Relaxed structures from a DFT study of As on Ge's site next to interstitial O in Ge (Fd-3m)

They can include metastable forms and reference structures, such as a clean host or a free molecule. Learned potentials proposed many of the starting structures, and made any amorphous part.

A periodic cell (AsGe255O, charge +1), relaxed in HSE06:
257
Lattice="-11.372 11.372 11.372 11.372 -11.372 11.372 11.372 11.372 -11.372" pbc="T T T"
Ge 11.373 11.367 -8.538
Ge 7.103 7.104 -7.104
Ge 12.788 7.109 -7.109
Ge 9.944 9.953 -7.109
Ge 7.112 12.798 -7.101
Ge 8.528 5.687 -5.685
Ge 5.684 8.528 -5.683
Ge 11.37 8.532 -5.689
Ge 8.53 11.373 -5.682
Ge 5.686 14.217 -5.683
Ge 7.109 4.266 -4.262
Ge 12.787 4.267 -4.265
Ge 4.262 7.104 -4.259
Ge 9.95 7.11 -4.266
Ge 15.626 7.114 -4.269
Ge 7.106 9.95 -4.263
Ge 4.264 12.793 -4.264
Ge 8.529 2.843 -2.844
Ge 14.206 2.847 -2.84
Ge 2.851 2.857 -2.835
Ge 5.688 5.687 -2.84
Ge 11.369 5.688 -2.843
Ge 17.04 5.688 -2.845
Ge 8.532 8.531 -2.844
Ge 14.21 8.53 -2.842
Ge 5.68 11.369 -2.845
Ge 2.843 14.214 -2.843
Ge 8.526 14.215 -2.841
Ge 7.112 1.42 -1.42
Ge 12.791 1.434 -1.405
Ge 4.277 4.276 -1.398
Ge 9.949 4.264 -1.422
Ge 15.624 4.268 -1.421
Ge 1.43 7.083 -1.367
Ge 7.113 7.113 -1.42
Ge 12.79 7.107 -1.422
Ge 4.257 9.946 -1.422
Ge 9.953 9.952 -1.421
Ge 1.42 12.794 -1.422
Ge 7.104 12.792 -1.422
Ge 4.263 15.637 -1.423
Ge 1.423 18.475 -1.424
Ge 2.832 -0.005 0.004
Ge 8.529 0 0.004
Ge 14.208 -0.001 0.005
Ge 5.698 2.843 0.005
Ge 11.368 2.849 0.01
Ge 17.036 2.836 -0.003
Ge 8.531 5.687 -0.001
Ge 14.209 5.689 0.004
Ge 2.984 5.794 0.047
Ge 0.008 8.536 0.01
Ge 11.372 8.529 0
Ge 5.741 8.587 -0.005
Ge 2.843 11.374 -0.003
Ge 8.55 11.394 -0.003
Ge 5.684 14.216 -0.003
Ge 2.842 17.056 -0.001
O 0.451 4.05 0.466
Ge 7.105 -1.42 1.421
Ge 12.789 -1.424 1.426
Ge 21.23 1.349 1.429
Ge 4.267 1.422 1.414
Ge 9.949 1.419 1.427
Ge 15.628 1.414 1.429
Ge 18.468 4.239 1.421
Ge 7.114 4.269 1.427
Ge 12.791 4.264 1.426
Ge -1.368 7.083 1.432
Ge 9.952 7.106 1.42
Ge 1.43 9.959 1.432
Ge 7.142 9.988 1.425
Ge -1.424 12.794 1.422
Ge 4.262 12.797 1.417
Ge 1.412 15.638 1.414
Ge -1.426 18.475 1.425
Ge 1.416 21.311 1.418
Ge 4.363 7.206 1.455
Ge 1.661 4.555 1.663
Ge 14.215 -2.842 2.845
Ge 5.683 -0.003 2.841
Ge 11.37 -0.004 2.85
Ge 17.058 0.002 2.849
Ge 8.53 2.842 2.847
Ge 14.211 2.841 2.847
Ge 11.369 5.682 2.842
Ge 8.532 8.53 2.839
Ge -0.005 11.374 2.845
Ge 5.69 11.383 2.838
Ge -2.845 14.214 2.845
Ge 2.826 14.212 2.828
Ge -0.003 17.056 2.844
Ge 5.682 17.058 2.838
Ge 2.842 19.898 2.844
Ge 2.881 2.825 2.883
Ge -2.837 2.856 2.853
Ge 5.708 5.697 2.857
Ge 2.862 8.561 2.864
Ge 0.047 5.796 2.988
Ge 4.238 15.641 4.24
Ge 7.101 -4.258 4.257
Ge 12.791 -4.264 4.265
Ge 4.26 -1.421 4.262
Ge 9.945 -1.427 4.27
Ge 15.636 -1.421 4.27
Ge 1.412 1.422 4.269
Ge 7.103 1.423 4.264
Ge 12.792 1.416 4.27
Ge -1.399 4.276 4.278
Ge 4.286 4.278 4.289
Ge 9.952 4.261 4.267
Ge 15.64 4.26 4.262
Ge -4.261 7.104 4.265
Ge 7.123 7.113 4.278
Ge 12.796 7.096 4.255
Ge -1.424 9.946 4.26
Ge 9.955 9.945 4.255
Ge 4.277 9.976 4.279
Ge -4.266 12.794 4.266
Ge 1.415 12.797 4.264
Ge 7.105 12.802 4.254
Ge -1.425 15.637 4.265
Ge 1.453 7.207 4.367
Ge 5.645 14.209 5.647
Ge 14.21 -5.682 5.69
Ge 5.683 -2.842 5.685
Ge 11.374 -2.849 5.693
Ge 2.839 -0.003 5.685
Ge 8.526 0.001 5.686
Ge 14.214 -0.004 5.691
Ge 0.003 2.843 5.7
Ge 5.698 2.846 5.701
Ge 11.372 2.84 5.688
Ge -2.842 5.687 5.69
Ge 2.855 5.697 5.71
Ge 8.536 5.682 5.692
Ge 14.217 5.684 5.683
Ge -5.685 8.528 5.686
Ge 5.686 8.529 5.688
Ge 11.369 8.51 5.668
Ge -0.007 8.588 5.744
Ge -2.847 11.369 5.682
Ge 2.836 11.383 5.692
Ge 8.513 11.358 5.665
Ge -5.685 14.217 5.688
Ge -0.005 14.216 5.686
Ge 2.836 17.058 5.684
Ge 7.036 15.662 7.038
Ge 9.934 -4.268 7.112
Ge 1.418 -1.42 7.107
Ge 7.103 -1.419 7.105
Ge 12.792 -1.427 7.116
Ge -1.422 1.42 7.114
Ge 4.262 1.423 7.105
Ge 9.949 1.42 7.109
Ge -4.264 4.266 7.111
Ge 1.425 4.269 7.116
Ge 7.116 4.265 7.118
Ge 12.796 4.262 7.106
Ge -7.106 7.105 7.105
Ge -1.422 7.113 7.115
Ge 4.276 7.113 7.125
Ge 9.956 7.1 7.107
Ge -4.265 9.95 7.108
Ge 7.105 9.945 7.107
Ge 12.798 9.919 7.074
Ge 1.423 9.988 7.145
Ge -7.103 12.797 7.114
Ge -1.424 12.792 7.106
Ge 4.251 12.802 7.107
Ge 9.952 12.77 7.072
Ge 8.391 14.152 8.393
Ge 11.383 -5.695 8.521
Ge 14.199 -2.865 8.536
Ge 8.529 -2.834 8.532
Ge 0.002 0 8.531
Ge 5.684 0.001 8.528
Ge 11.372 -0.001 8.53
Ge 2.845 2.842 8.532
Ge 8.532 2.84 8.534
Ge -5.687 5.687 8.53
Ge -0.003 5.687 8.533
Ge 5.69 5.682 8.538
Ge 11.375 5.682 8.529
Ge -2.846 8.531 8.534
Ge 2.837 8.53 8.534
Ge 8.521 8.514 8.523
Ge 14.214 8.525 8.526
Ge 11.355 11.314 8.48
Ge -5.684 11.373 8.532
Ge 5.663 11.358 8.515
Ge -0.005 11.395 8.553
As 9.797 -7.167 9.799
Ge 7.111 -4.268 9.937
Ge 4.268 -1.427 9.947
Ge 9.941 9.926 9.943
Ge -7.111 9.953 9.947
Ge 9.954 -1.421 9.956
Ge 1.425 1.419 9.952
Ge 7.107 1.42 9.951
Ge -1.424 4.264 9.951
Ge 4.265 4.261 9.954
Ge 9.949 4.264 9.951
Ge -4.269 7.11 9.952
Ge 1.418 7.106 9.954
Ge 7.106 7.101 9.958
Ge 4.253 9.945 9.957
Ge -1.423 9.952 9.955
Ge 7.07 12.77 9.954
Ge 11.125 -8.763 11.128
Ge 8.519 -5.695 11.385
Ge 5.691 -2.849 11.376
Ge 2.848 -0.004 11.372
Ge 8.528 -0.001 11.374
Ge 0.008 2.848 11.37
Ge 5.686 2.84 11.374
Ge 11.367 2.842 11.369
Ge -2.845 5.688 11.371
Ge 2.839 5.681 11.371
Ge 8.527 5.682 11.377
Ge -5.691 8.532 11.372
Ge -0.002 8.529 11.374
Ge 5.665 8.509 11.371
Ge 11.368 8.518 11.37
Ge 8.477 11.312 11.357
Ge 4.263 -4.264 12.793
Ge 1.424 -1.424 12.791
Ge 7.114 -1.427 12.794
Ge -1.408 1.434 12.793
Ge 4.268 1.416 12.794
Ge -4.267 4.267 12.789
Ge 1.424 4.264 12.793
Ge 7.104 4.262 12.798
Ge -7.111 7.109 12.79
Ge -1.424 7.107 12.792
Ge 4.252 7.096 12.798
Ge 7.071 9.918 12.8
Ge 5.688 -5.683 14.212
Ge 8.534 -2.866 14.201
Ge 2.844 -2.842 14.217
Ge 0.003 -0.001 14.21
Ge 5.689 -0.004 14.216
Ge -2.842 2.847 14.208
Ge 2.845 2.841 14.213
Ge 0.002 5.689 14.211
Ge 5.681 5.684 14.219
Ge -2.845 8.53 14.212
Ge 8.524 8.525 14.216
Ge 4.268 -1.421 15.638
Ge 1.427 1.414 15.63
Ge -1.423 4.268 15.627
Ge 4.26 4.26 15.642
Ge -0.005 2.836 17.039
Ge -2.847 5.688 17.042
Ge 2.846 0.002 17.06
Ge 1.419 4.239 18.47
Ge 1.428 1.351 21.233

A periodic cell (AsGe255O, charge +1), relaxed in r2SCAN:
257
Lattice="-11.3521 11.3521 11.3521 11.3521 -11.3521 11.3521 11.3521 11.3521 -11.3521" pbc="T T T"
Ge 11.353 11.346 -8.524
Ge 7.091 7.092 -7.092
Ge 12.766 7.096 -7.097
Ge 9.927 9.935 -7.097
Ge 7.1 12.776 -7.089
Ge 8.514 5.676 -5.676
Ge 5.674 8.513 -5.674
Ge 11.351 8.516 -5.68
Ge 8.515 11.353 -5.673
Ge 5.677 14.192 -5.674
Ge 7.097 4.259 -4.256
Ge 12.765 4.259 -4.259
Ge 4.255 7.091 -4.253
Ge 9.933 7.097 -4.26
Ge 15.599 7.101 -4.263
Ge 7.093 9.932 -4.256
Ge 12.768 9.934 -4.258
Ge 4.256 12.771 -4.258
Ge 14.181 2.842 -2.836
Ge 2.847 2.852 -2.831
Ge 5.679 5.677 -2.836
Ge 11.349 5.677 -2.839
Ge 17.011 5.678 -2.841
Ge 8.518 8.516 -2.84
Ge 14.185 8.514 -2.839
Ge 5.67 11.349 -2.841
Ge 2.838 14.189 -2.839
Ge 8.511 14.189 -2.838
Ge 7.1 1.417 -1.419
Ge 12.768 1.432 -1.403
Ge 4.27 4.268 -1.396
Ge 9.932 4.256 -1.42
Ge 15.597 4.26 -1.419
Ge 1.428 7.069 -1.365
Ge 7.101 7.101 -1.419
Ge 12.768 7.094 -1.42
Ge 4.25 9.928 -1.421
Ge 9.936 9.935 -1.419
Ge 7.092 12.769 -1.42
Ge 4.256 15.609 -1.421
Ge 8.514 0 0.003
Ge 14.183 -0.002 0.004
Ge 5.688 2.838 0.004
Ge 11.348 2.844 0.009
Ge 17.007 2.831 -0.004
Ge 8.516 5.677 -0.003
Ge 14.184 5.678 0.004
Ge 2.982 5.784 0.047
Ge 0.008 8.52 0.009
Ge 11.352 8.514 -0.001
Ge 5.732 8.573 -0.006
Ge 2.838 11.353 -0.004
Ge 8.536 11.374 -0.004
Ge 5.674 14.191 -0.004
Ge 2.837 17.026 -0.002
O 0.44 4.067 0.451
Ge 7.093 -1.419 1.417
Ge 12.767 -1.422 1.423
Ge 21.197 1.349 1.428
Ge 4.261 1.418 1.41
Ge 9.932 1.417 1.424
Ge 15.601 1.412 1.426
Ge 18.435 4.232 1.418
Ge 7.102 4.261 1.424
Ge 12.769 4.256 1.423
Ge -1.365 7.069 1.429
Ge 9.935 7.093 1.416
Ge 1.427 9.941 1.428
Ge 7.131 9.971 1.421
Ge 4.255 12.774 1.413
Ge 1.408 15.61 1.409
Ge -1.423 18.442 1.421
Ge 4.254 18.448 1.414
Ge 1.413 21.273 1.414
Ge 4.357 7.194 1.451
Ge 1.657 4.55 1.66
Ge 14.19 -2.837 2.839
Ge 5.673 -0.004 2.836
Ge 11.351 -0.004 2.843
Ge 17.029 0.002 2.843
Ge 8.515 2.836 2.841
Ge 14.186 2.835 2.842
Ge -2.831 2.852 2.847
Ge 11.35 5.672 2.836
Ge 8.517 8.514 2.832
Ge -0.005 11.353 2.839
Ge 5.68 11.363 2.832
Ge -2.84 14.189 2.839
Ge 2.82 14.187 2.821
Ge -0.003 17.026 2.838
Ge 5.672 17.028 2.832
Ge 2.837 19.862 2.838
Ge 2.871 2.816 2.872
Ge 5.698 5.687 2.851
Ge 2.858 8.546 2.859
Ge 0.047 5.786 2.984
Ge 12.774 7.084 4.247
Ge 9.938 9.926 4.246
Ge 7.093 12.779 4.245
Ge 4.229 15.614 4.23
Ge 12.769 -4.257 4.256
Ge 4.253 -1.419 4.254
Ge 9.928 -1.424 4.261
Ge 15.609 -1.419 4.261
Ge 1.409 1.418 4.261
Ge 7.09 1.42 4.255
Ge 12.769 1.413 4.262
Ge -1.396 4.268 4.27
Ge 4.275 4.269 4.276
Ge 9.934 4.253 4.259
Ge 15.612 4.252 4.253
Ge -4.254 7.091 4.256
Ge 7.11 7.099 4.269
Ge -1.422 9.928 4.251
Ge 4.27 9.958 4.271
Ge -4.258 12.771 4.257
Ge 1.412 12.774 4.255
Ge -1.422 15.609 4.257
Ge 1.451 7.196 4.36
Ge 5.633 14.183 5.634
Ge 14.186 -5.673 5.678
Ge 5.673 -2.838 5.674
Ge 11.354 -2.843 5.681
Ge 2.835 -0.004 5.674
Ge 8.511 0.001 5.675
Ge 14.189 -0.004 5.681
Ge 0.003 2.838 5.689
Ge 5.686 2.841 5.687
Ge 11.352 2.835 5.677
Ge -2.837 5.677 5.679
Ge 2.85 5.687 5.699
Ge 8.521 5.672 5.681
Ge 14.192 5.673 5.672
Ge -5.675 8.513 5.675
Ge 5.676 8.514 5.677
Ge 11.349 8.495 5.657
Ge -0.007 8.574 5.734
Ge -2.842 11.349 5.671
Ge 8.498 11.336 5.653
Ge 2.831 11.363 5.681
Ge -5.675 14.192 5.677
Ge -0.005 14.191 5.675
Ge 2.831 17.028 5.673
Ge 7.02 15.634 7.021
Ge 9.918 -4.26 7.098
Ge 7.091 -1.417 7.092
Ge 12.77 -1.425 7.102
Ge -1.42 1.417 7.101
Ge 4.254 1.42 7.091
Ge 9.932 1.417 7.095
Ge -4.257 4.259 7.097
Ge 1.423 4.261 7.103
Ge 7.102 4.258 7.103
Ge 12.773 4.254 7.092
Ge -7.093 7.092 7.092
Ge -1.42 7.101 7.102
Ge 4.268 7.099 7.111
Ge 9.938 7.088 7.094
Ge -4.257 9.932 7.094
Ge 7.092 9.927 7.093
Ge 12.775 9.902 7.062
Ge 1.42 9.971 7.132
Ge 9.934 12.745 7.057
Ge -7.09 12.775 7.101
Ge -1.421 12.769 7.093
Ge 4.244 12.779 7.093
Ge 8.37 14.122 8.371
Ge 11.365 -5.684 8.503
Ge 14.174 -2.861 8.52
Ge 8.515 -2.83 8.516
Ge 0.002 0 8.515
Ge 5.674 0.001 8.512
Ge 11.352 -0.001 8.514
Ge 2.84 2.836 8.516
Ge 8.516 2.835 8.517
Ge -5.677 5.676 8.514
Ge -0.004 5.677 8.517
Ge 5.681 5.672 8.522
Ge 11.355 5.671 8.513
Ge -2.841 8.516 8.519
Ge 2.831 8.514 8.518
Ge 8.506 8.499 8.507
Ge 14.189 8.51 8.51
Ge 5.652 11.336 8.499
Ge 11.336 11.296 8.466
Ge -5.674 11.353 8.516
Ge -0.005 11.375 8.538
Ge -2.838 14.189 8.512
As 9.772 -7.157 9.773
Ge 7.098 -4.26 9.919
Ge 4.26 -1.424 9.929
Ge 9.937 -1.419 9.938
Ge 1.423 1.417 9.933
Ge 7.094 1.417 9.932
Ge 12.769 1.419 9.931
Ge -1.421 4.256 9.933
Ge 4.258 4.253 9.935
Ge 9.931 4.256 9.932
Ge -4.261 7.097 9.933
Ge 1.415 7.093 9.936
Ge 7.093 7.088 9.939
Ge 12.772 7.09 9.929
Ge -7.098 9.935 9.928
Ge -1.42 9.935 9.937
Ge 4.245 9.926 9.939
Ge 9.924 9.91 9.925
Ge 7.056 12.745 9.935
Ge 11.105 -8.744 11.107
Ge 0.008 2.844 11.349
Ge 11.347 2.836 11.347
Ge -2.84 5.677 11.35
Ge 11.348 8.502 11.349
Ge 8.465 11.295 11.337
Ge 8.503 -5.684 11.366
Ge 5.68 -2.843 11.355
Ge 2.843 -0.005 11.351
Ge 8.513 -0.001 11.353
Ge 5.677 2.835 11.353
Ge 2.835 5.671 11.35
Ge 8.513 5.672 11.356
Ge -5.681 8.516 11.351
Ge -0.002 8.514 11.353
Ge 5.656 8.495 11.35
Ge -8.524 11.346 11.355
Ge 4.255 -4.257 12.77
Ge 1.422 -1.422 12.768
Ge 7.101 -1.425 12.771
Ge -1.405 1.432 12.769
Ge 4.261 1.413 12.77
Ge 9.93 1.419 12.77
Ge -4.26 4.259 12.766
Ge 1.422 4.256 12.77
Ge 7.092 4.254 12.774
Ge -1.421 7.094 12.769
Ge 4.245 7.084 12.775
Ge 7.06 9.902 12.776
Ge 5.677 -5.673 14.187
Ge 8.519 -2.861 14.175
Ge 2.838 -2.837 14.191
Ge 0.003 -0.002 14.184
Ge 5.68 -0.004 14.19
Ge -2.837 2.842 14.182
Ge 2.841 2.835 14.187
Ge 0.003 5.678 14.185
Ge 5.672 5.673 14.193
Ge -2.839 8.514 14.186
Ge 8.509 8.509 14.19
Ge 4.26 -1.419 15.61
Ge 1.425 1.411 15.601
Ge -1.42 4.26 15.598
Ge 4.253 4.252 15.613
Ge -4.264 7.101 15.6
Ge 2.842 0.002 17.03
Ge -0.005 2.831 17.008
Ge -2.842 5.678 17.011
Ge 1.417 4.232 18.436
Ge 1.428 1.351 21.198
